Relaxed structures: P63/mmc La(0001) on F-43m CdS(110)

10 cells of La(0001) on 5 of CdS(110), with [14-50] along [1-11]; the film is strained by +4.6% and −4.7% in the plane and −0.1% along its normal. The learned potential PET-MAD placed the film on the substrate, for up to three pairs of terminations. DFT then relaxed up to 6 Å on each side of the interface, with the rest of the substrate held and the rest of the film rigid, and the same atoms of each slab alone.

The strained slab of P63/mmc La(0001) alone (La40), relaxed in r2SCAN+rVV10:
40
Lattice="-8.2902 5.862 0 -4.1451 -11.7241 0 0 0 22.4" pbc="T T F"
La -6.587 -8.23 7.028
La -10.188 -7.024 6.96
La -3.549 -5.865 6.976
La -7.406 -4.721 7.039
La -11.041 -3.528 6.952
La -4.415 -2.324 6.961
La -8.205 -1.173 7.029
La -1.572 -0.019 7.043
La -5.216 1.156 6.98
La -9.073 2.315 7.022
La -4.492 -7.858 9.781
La -11.932 -5.499 9.808
La -5.314 -4.318 9.78
La -9.083 -3.141 9.847
La -6.13 -0.826 9.799
La -3.272 1.531 9.845
La -6.99 2.701 9.76
La -8.246 -6.67 9.884
La -2.428 -1.976 9.859
La -9.912 0.363 9.874
La -6.534 -8.155 12.891
La -10.265 -6.983 12.891
La -3.633 -5.811 12.891
La -7.363 -4.638 12.891
La -11.094 -3.466 12.891
La -4.462 -2.293 12.891
La -8.192 -1.121 12.891
La -1.56 0.051 12.891
La -5.291 1.224 12.891
La -9.021 2.396 12.891
La -5.059 -9.74 15.644
La -5.888 -6.223 15.644
La -9.618 -5.05 15.644
La -2.986 -3.878 15.644
La -6.717 -2.705 15.644
La -10.447 -1.533 15.644
La -3.815 -0.361 15.644
La -7.546 0.812 15.644
La -4.644 3.157 15.644
La -8.375 4.329 15.644
